Relaxed point defects in SiGe2 (Cmcm)

Each is one defect in a periodic cell, named by the atoms that it adds and removes. Nearby atoms may have rearranged, and its site needn't be the most stable one. Unless it was free, the lattice is the bulk crystal's, which may come from another functional.

One interstitial Ge atom (Ge49Si24, charge -1, atomic moments summing to 0.4 μB), loosely relaxed in r2SCAN:
73
Lattice="11.8089 0 0 0 0 -13.0106 5.9045 10.2225 -6.5053" pbc="T T T"
Ge 7.792 9.055 -16.728
Ge 15.753 9.071 -16.678
Si 11.768 9.17 -16.738
Ge 3.949 4.591 -15.899
Ge 7.817 4.58 -15.877
Ge 9.849 7.997 -15.903
Ge 13.69 7.999 -15.889
Si 11.782 4.511 -15.834
Si 5.876 7.919 -15.849
Si 5.99 1.082 -13.471
Si 11.791 4.508 -13.47
Ge 3.949 4.688 -13.457
Si 5.927 7.989 -13.492
Ge 1.868 1.101 -13.445
Ge 9.961 1.139 -13.437
Ge 7.83 4.616 -13.415
Ge 9.879 8.008 -13.429
Ge 13.723 7.997 -13.426
Ge 7.941 2.264 -12.639
Si 11.835 2.333 -12.581
Ge 9.878 5.689 -12.632
Ge 13.702 5.684 -12.63
Si 5.903 5.839 -12.63
Ge 7.839 9.092 -12.618
Si 11.808 9.144 -12.562
Ge 15.776 9.075 -12.646
Ge 3.871 0.778 -12.118
Ge 5.174 3.088 -12.107
Si 5.894 5.739 -10.265
Ge 7.823 2.274 -10.176
Si 11.79 2.339 -10.217
Ge 9.871 5.682 -10.168
Ge 13.704 5.681 -10.173
Ge 7.808 9.068 -10.156
Ge 15.768 9.068 -10.188
Si 11.788 9.161 -10.191
Ge 3.97 2.256 -10.015
Ge 1.866 1.139 -9.362
Ge 9.865 1.172 -9.384
Ge 3.952 4.643 -9.354
Ge 7.816 4.592 -9.394
Si 5.867 7.895 -9.354
Ge 9.863 7.994 -9.375
Ge 13.721 7.994 -9.379
Si 5.928 1.092 -9.276
Si 11.787 4.506 -9.331
Si 11.795 4.499 -6.966
Si 5.784 7.806 -6.997
Si 5.924 1.089 -6.922
Ge 1.918 1.173 -6.895
Ge 9.878 1.172 -6.918
Ge 3.957 4.546 -6.888
Ge 7.814 4.568 -6.919
Ge 13.722 7.95 -6.921
Ge 9.832 7.977 -6.912
Ge 7.676 8.963 -6.187
Ge 3.971 2.234 -6.128
Ge 7.842 2.256 -6.103
Si 11.799 2.331 -6.073
Ge 13.725 5.639 -6.123
Si 5.873 5.681 -6.064
Ge 9.86 5.651 -6.133
Ge 15.753 9.047 -6.134
Si 11.8 9.122 -6.088
Ge 3.944 2.271 -3.663
Si 11.787 2.343 -3.708
Si 5.89 5.739 -3.702
Ge 9.86 5.669 -3.668
Ge 13.702 5.678 -3.662
Ge 7.823 2.254 -3.634
Ge 1.907 1.168 -2.88
Ge 9.881 1.155 -2.874
Si 5.861 1.119 -2.821

One interstitial Si atom (Ge48Si25, charge -2), relaxed in r2SCAN:
73
Lattice="11.8089 0 0 0 0 -13.0106 5.9045 10.2225 -6.5053" pbc="T T T"
Ge 7.789 9.049 -16.708
Ge 15.762 9.06 -16.676
Si 11.767 9.162 -16.734
Ge 3.943 4.585 -15.89
Ge 7.806 4.586 -15.874
Ge 9.847 7.985 -15.898
Ge 13.689 7.996 -15.891
Si 11.786 4.503 -15.831
Si 5.878 7.907 -15.833
Si 5.959 1.076 -13.472
Si 11.803 4.508 -13.473
Ge 3.941 4.755 -13.454
Si 5.936 7.994 -13.479
Ge 1.878 1.104 -13.425
Ge 9.971 1.139 -13.429
Ge 7.828 4.616 -13.413
Ge 9.879 7.999 -13.423
Ge 13.707 8.026 -13.429
Ge 7.928 2.252 -12.65
Si 11.838 2.335 -12.579
Ge 9.882 5.676 -12.627
Ge 13.688 5.718 -12.622
Si 5.917 5.85 -12.615
Ge 7.849 9.115 -12.622
Ge 15.775 9.072 -12.635
Si 11.793 9.162 -12.559
Si 3.889 0.865 -12.264
Ge 5.122 3.11 -12.186
Si 5.873 5.727 -10.255
Ge 7.832 2.277 -10.184
Si 11.789 2.33 -10.211
Ge 9.873 5.673 -10.163
Ge 13.71 5.679 -10.16
Ge 7.803 9.066 -10.157
Ge 15.77 9.059 -10.173
Si 11.779 9.153 -10.185
Ge 3.987 2.183 -10.117
Ge 1.881 1.14 -9.37
Ge 9.862 1.163 -9.38
Ge 3.943 4.576 -9.376
Ge 7.807 4.593 -9.393
Ge 9.854 7.988 -9.37
Ge 13.716 7.991 -9.358
Si 5.941 1.083 -9.289
Si 11.789 4.496 -9.328
Si 5.869 7.882 -9.342
Si 11.803 4.49 -6.967
Si 5.81 7.809 -6.988
Si 5.924 1.101 -6.935
Ge 1.93 1.199 -6.9
Ge 9.871 1.171 -6.912
Ge 3.954 4.542 -6.903
Ge 7.817 4.58 -6.916
Ge 9.841 7.992 -6.905
Ge 13.723 7.96 -6.895
Ge 7.698 8.971 -6.162
Ge 3.983 2.244 -6.113
Ge 7.839 2.266 -6.097
Si 11.794 2.325 -6.067
Ge 13.733 5.64 -6.126
Si 5.864 5.679 -6.063
Ge 9.874 5.656 -6.137
Ge 15.773 9.043 -6.135
Si 11.794 9.148 -6.08
Si 11.781 2.334 -3.702
Si 5.878 5.738 -3.704
Ge 9.863 5.658 -3.667
Ge 13.703 5.673 -3.664
Ge 3.95 2.259 -3.645
Ge 7.816 2.251 -3.62
Ge 9.883 1.146 -2.864
Ge 1.902 1.162 -2.867
Si 5.851 1.103 -2.809

One interstitial Si atom (Ge48Si25, charge +1, atomic moments summing to 0.4 μB), relaxed in r2SCAN:
73
Lattice="11.8089 0 0 0 0 -13.0106 5.9045 10.2225 -6.5053" pbc="T T T"
Si 11.836 9.151 -16.71
Ge 7.896 9.003 -16.618
Ge 15.758 9.021 -16.639
Si 11.82 4.508 -15.852
Ge 3.979 4.572 -15.872
Ge 7.848 4.569 -15.866
Si 5.912 7.871 -15.821
Ge 9.98 7.945 -15.836
Ge 13.691 7.945 -15.834
Si 5.915 1.096 -13.46
Si 11.816 4.549 -13.503
Ge 1.958 1.196 -13.417
Ge 9.877 1.192 -13.412
Ge 3.983 4.584 -13.413
Ge 7.846 4.58 -13.407
Si 5.91 7.907 -13.449
Ge 9.906 7.979 -13.388
Ge 13.734 7.972 -13.383
Ge 4.006 2.269 -12.617
Ge 7.83 2.263 -12.619
Si 11.821 2.375 -12.57
Si 5.915 5.726 -12.576
Ge 9.896 5.659 -12.622
Ge 13.742 5.655 -12.619
Ge 7.844 9.055 -12.624
Si 11.819 9.149 -12.564
Ge 15.79 9.063 -12.625
Si 0.079 0.089 -11.334
Ge 4.003 2.264 -10.164
Ge 7.829 2.263 -10.165
Si 11.821 2.395 -10.202
Si 5.919 5.726 -10.206
Ge 9.894 5.662 -10.158
Ge 13.751 5.663 -10.16
Ge 7.846 9.059 -10.159
Ge 15.795 9.072 -10.16
Si 11.82 9.153 -10.203
Ge 1.958 1.183 -9.361
Ge 9.877 1.183 -9.363
Ge 3.984 4.58 -9.367
Ge 7.852 4.577 -9.368
Ge 9.895 7.982 -9.379
Ge 13.748 7.988 -9.396
Si 5.916 1.095 -9.316
Si 11.821 4.554 -9.27
Si 5.911 7.904 -9.339
Si 5.912 7.881 -6.962
Si 5.914 1.097 -6.947
Ge 1.935 1.154 -6.882
Ge 9.896 1.159 -6.893
Si 11.816 4.507 -6.91
Ge 3.981 4.57 -6.908
Ge 7.848 4.57 -6.906
Ge 9.954 7.957 -6.918
Ge 13.713 7.959 -6.937
Ge 3.986 2.251 -6.121
Ge 7.846 2.251 -6.114
Si 11.82 2.32 -6.069
Si 5.915 5.708 -6.066
Ge 9.881 5.657 -6.102
Ge 13.752 5.656 -6.108
Ge 7.881 9.031 -6.146
Ge 15.769 9.043 -6.137
Si 11.835 9.15 -6.063
Ge 3.987 2.257 -3.654
Si 11.822 2.322 -3.698
Si 5.917 5.706 -3.7
Ge 9.886 5.655 -3.651
Ge 13.747 5.652 -3.656
Ge 7.844 2.255 -3.648
Ge 1.941 1.156 -2.884
Ge 9.895 1.165 -2.869
Si 5.913 1.1 -2.816

One interstitial Si atom (Ge48Si25, charge -1, atomic moments summing to 0.4 μB), loosely relaxed in r2SCAN:
73
Lattice="11.8089 0 0 0 0 -13.0106 5.9045 10.2225 -6.5053" pbc="T T T"
Ge 7.793 9.048 -16.72
Ge 15.753 9.071 -16.679
Si 11.769 9.166 -16.733
Ge 3.95 4.584 -15.9
Ge 7.817 4.579 -15.877
Ge 9.85 7.996 -15.897
Ge 13.693 7.992 -15.893
Si 11.782 4.509 -15.833
Si 5.873 7.914 -15.85
Si 5.966 1.084 -13.471
Si 11.793 4.507 -13.468
Ge 3.951 4.705 -13.459
Si 5.928 7.997 -13.492
Ge 1.91 1.118 -13.425
Ge 9.963 1.139 -13.432
Ge 7.831 4.62 -13.415
Ge 9.878 8.01 -13.423
Ge 13.723 7.999 -13.429
Ge 7.931 2.266 -12.642
Si 11.844 2.332 -12.58
Ge 9.88 5.69 -12.629
Ge 13.7 5.689 -12.628
Si 5.909 5.85 -12.629
Ge 7.84 9.1 -12.615
Si 11.809 9.146 -12.562
Ge 15.774 9.077 -12.644
Si 3.909 0.84 -12.187
Ge 5.169 3.104 -12.108
Si 5.884 5.731 -10.263
Ge 7.818 2.273 -10.179
Si 11.786 2.336 -10.215
Ge 9.868 5.679 -10.165
Ge 13.708 5.674 -10.17
Ge 7.804 9.063 -10.152
Ge 15.765 9.066 -10.184
Si 11.789 9.153 -10.189
Ge 3.954 2.183 -10.065
Ge 1.852 1.124 -9.355
Ge 9.859 1.173 -9.382
Ge 3.949 4.594 -9.378
Ge 7.812 4.59 -9.394
Ge 9.861 7.992 -9.372
Ge 13.72 7.986 -9.369
Si 5.928 1.084 -9.279
Si 11.787 4.505 -9.33
Si 5.862 7.889 -9.349
Si 11.796 4.501 -6.964
Si 5.798 7.821 -6.99
Si 5.921 1.092 -6.924
Ge 1.92 1.182 -6.89
Ge 9.878 1.175 -6.915
Ge 3.961 4.549 -6.903
Ge 7.816 4.571 -6.918
Ge 9.83 7.983 -6.909
Ge 13.707 7.957 -6.907
Ge 7.696 8.982 -6.174
Ge 3.975 2.243 -6.129
Ge 7.84 2.258 -6.103
Si 11.799 2.333 -6.067
Ge 13.73 5.639 -6.128
Si 5.875 5.688 -6.069
Ge 9.863 5.656 -6.133
Ge 15.751 9.046 -6.134
Si 11.776 9.141 -6.077
Ge 3.942 2.266 -3.665
Si 11.789 2.339 -3.7
Si 5.888 5.734 -3.705
Ge 9.86 5.668 -3.667
Ge 13.705 5.67 -3.665
Ge 7.822 2.251 -3.632
Ge 1.911 1.163 -2.869
Ge 9.881 1.153 -2.87
Si 5.857 1.115 -2.824

One interstitial Si atom (Ge96Si49, charge +2), relaxed in r2SCAN:
145
Lattice="0 -13.6301 6.5053 11.8089 6.815 6.5053 -11.8089 6.815 6.5053" pbc="T T T"
Si 0.056 0.08 1.66
Si -0.001 -4.519 2.807
Si -0.007 2.376 2.838
Ge -1.977 -1.191 2.89
Ge 1.992 -1.21 2.903
Ge -4.006 2.265 2.851
Ge 4.009 2.263 2.851
Si -0.002 -2.349 3.706
Ge -1.967 1.188 3.669
Ge 1.966 1.189 3.667
Si 0.004 -9.074 6.044
Ge -1.932 -5.65 6.112
Ge 1.931 -5.646 6.113
Ge -3.978 -2.251 6.136
Si 0.002 -2.324 6.081
Ge 3.981 -2.253 6.138
Si -5.897 1.078 6.064
Si 5.903 1.08 6.064
Ge -1.926 1.155 6.141
Ge 1.923 1.156 6.143
Ge -7.748 4.525 6.087
Si 0.004 4.506 6.081
Ge 7.764 4.534 6.09
Ge -3.96 4.567 6.111
Ge 3.964 4.567 6.112
Si -0.006 -11.266 6.924
Ge -1.939 -7.967 6.903
Ge 1.942 -7.963 6.904
Ge -3.977 -4.573 6.907
Ge 3.981 -4.576 6.908
Si -0.002 -4.505 6.95
Ge -1.927 -1.168 6.907
Ge 1.929 -1.168 6.906
Ge -7.829 2.22 6.907
Ge -3.982 2.25 6.901
Ge 3.985 2.249 6.898
Ge 7.833 2.228 6.907
Ge -9.824 5.613 6.855
Ge 9.834 5.626 6.865
Ge -1.925 5.662 6.906
Ge 1.93 5.664 6.906
Si -5.911 -1.092 6.952
Si 5.91 -1.09 6.953
Si -0.003 2.329 6.953
Si -5.876 5.736 6.95
Si 5.882 5.734 6.95
Si -5.902 -7.897 9.312
Si 5.904 -7.898 9.313
Si -0.001 -4.497 9.321
Si -5.905 -1.093 9.32
Si 5.906 -1.091 9.321
Si 0 2.319 9.326
Si -5.873 5.732 9.316
Si 5.882 5.731 9.317
Si -0.001 9.125 9.316
Ge -1.94 -7.963 9.362
Ge 1.945 -7.958 9.362
Ge -7.826 -4.565 9.367
Ge -3.975 -4.565 9.366
Ge 3.977 -4.566 9.367
Ge 7.827 -4.564 9.364
Ge -9.875 -1.16 9.356
Ge -1.926 -1.162 9.37
Ge 1.931 -1.16 9.371
Ge 9.879 -1.163 9.357
Ge -7.827 2.218 9.364
Ge -3.972 2.245 9.366
Ge 3.976 2.243 9.364
Ge 7.831 2.228 9.365
Ge -1.92 5.652 9.366
Ge 1.927 5.653 9.366
Ge -3.969 9.059 9.358
Ge 3.971 9.056 9.358
Ge 7.835 -2.243 10.149
Ge -1.928 7.973 10.149
Ge 1.928 7.975 10.148
Si 0.005 -9.065 10.222
Ge 3.979 -9.05 10.158
Ge -3.978 -9.049 10.158
Si -5.901 -5.723 10.197
Si 5.904 -5.724 10.197
Ge -1.931 -5.645 10.158
Ge 1.931 -5.641 10.159
Si 0.002 -2.32 10.197
Ge -7.834 -2.244 10.15
Ge -3.974 -2.244 10.153
Ge 3.977 -2.245 10.153
Si -5.891 1.081 10.203
Si 5.898 1.084 10.202
Ge -9.879 1.155 10.16
Ge -1.928 1.16 10.153
Ge 1.93 1.163 10.153
Ge 9.878 1.153 10.159
Ge -7.741 4.521 10.185
Si 0.004 4.498 10.2
Ge 7.761 4.533 10.183
Ge -3.958 4.564 10.157
Ge 3.965 4.563 10.154
Si -5.89 7.903 10.203
Si 5.895 7.904 10.202
Si -5.888 -5.726 12.563
Ge -1.927 -5.652 12.618
Si 5.893 -5.727 12.564
Ge -9.844 -5.628 12.598
Ge 1.927 -5.649 12.619
Ge 9.844 -5.632 12.595
Si 0.002 -2.323 12.57
Ge -7.829 -2.234 12.609
Ge -3.975 -2.242 12.615
Ge 3.978 -2.244 12.616
Ge 7.83 -2.234 12.607
Si -5.9 1.092 12.573
Si 5.905 1.092 12.573
Ge -1.929 1.159 12.616
Ge 1.929 1.162 12.617
Si 0.002 4.497 12.57
Ge -3.974 4.568 12.617
Ge 3.974 4.566 12.616
Ge -1.931 7.969 12.609
Ge 1.931 7.971 12.608
Si -0.002 11.282 12.557
Ge -7.8 -4.551 13.408
Ge -3.969 -4.56 13.403
Ge 3.972 -4.563 13.403
Ge 7.805 -4.55 13.406
Ge -1.925 -1.162 13.398
Ge 1.929 -1.161 13.397
Si -5.901 -1.083 13.449
Si 5.902 -1.083 13.448
Ge -3.971 2.248 13.405
Ge 3.974 2.246 13.406
Si -0.001 2.319 13.443
Ge -1.926 5.653 13.402
Ge 1.93 5.655 13.4
Si -0.001 -4.496 13.451
Si -0.001 9.113 13.453
Si -0.002 2.322 15.816
Ge -1.929 -1.169 15.863
Ge 1.929 -1.169 15.863
Ge -3.98 -2.249 16.641
Ge 3.981 -2.249 16.637
Ge -1.928 1.156 16.629
Ge 1.925 1.156 16.629
Si 0.001 -2.323 16.689
Si 0.003 4.503 16.688
